Relaxed structures from a DFT study of atomic C adsorbed on Si-terminated hexagonal MoSi2(10-11)

They can include metastable forms and reference structures, such as a clean host or a free molecule. Learned potentials proposed many of the starting structures, and made any amorphous part.

A slab (CMo18Si42), relaxed in rev-vdW-DF2 with the first 27 atoms held:
61
Lattice="10.3614 0 0 -1.1248 10.3002 0 0 0 20" pbc="T T F"
Si 4.466 0.665 6
Si 9.451 2.389 6.018
Si 7.545 4.098 6
Si 2.169 5.822 6.018
Si 0.262 7.532 6
Si 5.248 9.255 6.018
Si 1.502 1.751 6.596
Si 4.58 5.184 6.596
Si 7.659 8.617 6.596
Si 7.383 1.099 7.139
Mo 5.476 2.832 7.148
Si 0.1 4.532 7.139
Mo 8.555 6.265 7.148
Si 3.179 7.965 7.139
Mo 1.273 9.699 7.148
Mo 9.818 0.487 7.717
Mo 2.536 3.92 7.717
Mo 5.614 7.354 7.717
Si 3.408 1.566 8.296
Mo 8.417 3.292 8.287
Si 6.487 4.999 8.296
Mo 1.134 6.726 8.287
Si -0.796 8.433 8.296
Mo 4.213 10.159 8.287
Si 0.491 2.657 8.839
Si 3.57 6.09 8.839
Si 6.649 9.524 8.839
Si 1.379 0.368 9.391
Si 6.366 2.116 9.419
Si 4.468 3.812 9.377
Si 9.453 5.507 9.418
Si 7.543 7.223 9.378
Si 2.158 8.978 9.421
Si 4.538 8.355 10.021
Si 8.773 1.458 10.086
Si 1.506 4.884 10.069
Mo 2.342 2.535 10.483
Mo 5.44 6.02 10.496
Si 0.132 7.646 10.511
Mo 8.507 9.348 10.547
Si 4.266 0.834 10.591
Si 7.37 4.292 10.569
Mo 6.677 0.227 11.125
Mo 2.546 7.027 11.144
Mo 9.795 3.589 11.202
Mo 5.261 3.067 11.61
Mo 8.382 6.469 11.629
Mo 1.087 9.884 11.622
Si 0.298 1.206 11.888
Si 3.378 4.692 11.874
Si 6.309 8.201 11.866
Si 7.632 2.488 12.222
Si 0.426 5.827 12.243
Si 3.502 9.234 12.222
C 8.011 8.487 12.663
Si 8.654 0.019 12.782
Si 3.237 1.734 12.825
Si 1.482 3.419 12.846
Si 6.301 5.143 12.812
Si 4.54 6.88 12.896
Si -0.523 8.29 12.859

A slab (CMo18Si42), relaxed in rev-vdW-DF2 with the first 27 atoms held:
61
Lattice="10.3614 0 0 -1.1248 10.3002 0 0 0 20" pbc="T T F"
Si 4.466 0.665 6
Si 9.451 2.389 6.018
Si 7.545 4.098 6
Si 2.169 5.822 6.018
Si 0.262 7.532 6
Si 5.248 9.255 6.018
Si 1.502 1.751 6.596
Si 4.58 5.184 6.596
Si 7.659 8.617 6.596
Si 7.383 1.099 7.139
Mo 5.476 2.832 7.148
Si 0.1 4.532 7.139
Mo 8.555 6.265 7.148
Si 3.179 7.965 7.139
Mo 1.273 9.699 7.148
Mo 9.818 0.487 7.717
Mo 2.536 3.92 7.717
Mo 5.614 7.354 7.717
Si 3.408 1.566 8.296
Mo 8.417 3.292 8.287
Si 6.487 4.999 8.296
Mo 1.134 6.726 8.287
Si -0.796 8.433 8.296
Mo 4.213 10.159 8.287
Si 0.491 2.657 8.839
Si 3.57 6.09 8.839
Si 6.649 9.524 8.839
Si 1.386 0.38 9.384
Si 6.359 2.091 9.417
Si 4.467 3.807 9.397
Si 9.464 5.525 9.426
Si 7.558 7.225 9.361
Si 2.15 8.998 9.421
Si 8.789 1.455 10.062
Si 1.502 4.915 10.086
Si 4.527 8.335 10.064
Mo 2.359 2.567 10.482
Si 7.397 4.216 10.525
Mo 5.468 6.002 10.5
Mo 8.486 9.392 10.501
Si 4.272 0.821 10.604
Si 0.063 7.676 10.602
Mo 9.814 3.588 11.15
Mo 2.472 7.096 11.105
Mo 6.698 0.197 11.188
Mo 5.288 3.05 11.646
Mo 8.35 6.435 11.629
Mo 1.068 9.922 11.611
Si 6.496 8.274 11.651
Si 0.31 1.252 11.863
Si 3.378 4.711 11.917
Si 7.728 2.343 12.22
Si 0.397 5.798 12.247
Si 3.459 9.252 12.276
C 6.059 6.736 12.567
Si 3.185 1.722 12.822
Si 1.489 3.489 12.85
Si 6.59 4.942 12.755
Si -0.925 8.607 12.84
Si 8.785 0.016 12.887
Si 4.23 6.812 13.042

A slab (CMo18Si42), relaxed in rev-vdW-DF2 with the first 27 atoms held:
61
Lattice="10.3614 0 0 -1.1248 10.3002 0 0 0 20" pbc="T T F"
Si 4.466 0.665 6
Si 9.451 2.389 6.018
Si 7.545 4.098 6
Si 2.169 5.822 6.018
Si 0.262 7.532 6
Si 5.248 9.255 6.018
Si 1.502 1.751 6.596
Si 4.58 5.184 6.596
Si 7.659 8.617 6.596
Si 7.383 1.099 7.139
Mo 5.476 2.832 7.148
Si 0.1 4.532 7.139
Mo 8.555 6.265 7.148
Si 3.179 7.965 7.139
Mo 1.273 9.699 7.148
Mo 9.818 0.487 7.717
Mo 2.536 3.92 7.717
Mo 5.614 7.354 7.717
Si 3.408 1.566 8.296
Mo 8.417 3.292 8.287
Si 6.487 4.999 8.296
Mo 1.134 6.726 8.287
Si -0.796 8.433 8.296
Mo 4.213 10.159 8.287
Si 0.491 2.657 8.839
Si 3.57 6.09 8.839
Si 6.649 9.524 8.839
Si 1.393 0.357 9.376
Si 6.349 2.159 9.41
Si 4.457 3.809 9.388
Si 9.431 5.513 9.427
Si 7.56 7.232 9.372
Si 2.161 8.975 9.426
Si 4.528 8.317 10.021
Si 8.748 1.47 10.09
Si 1.474 4.901 10.064
Mo 2.353 2.537 10.477
Mo 5.427 6 10.487
Si 0.097 7.691 10.538
Si 4.27 0.804 10.623
Si 7.369 4.254 10.615
Mo 8.462 9.418 10.578
Mo 6.676 0.194 10.968
Mo 9.801 3.579 11.207
Mo 2.527 7.035 11.199
Mo 5.267 3.071 11.627
Mo 8.349 6.471 11.63
Mo 1.101 9.906 11.64
Si 0.365 1.257 11.705
Si 6.433 8.099 11.738
Si 3.309 4.621 11.807
Si 0.395 5.818 12.226
Si 7.636 2.313 12.282
Si 3.557 9.203 12.324
Si 6.361 5.173 12.837
Si -0.749 8.445 12.764
Si 3.252 1.734 12.851
Si 1.46 3.359 12.871
Si 4.436 6.647 12.854
C 5.382 9.275 12.874
Si 8.08 0.022 13.143
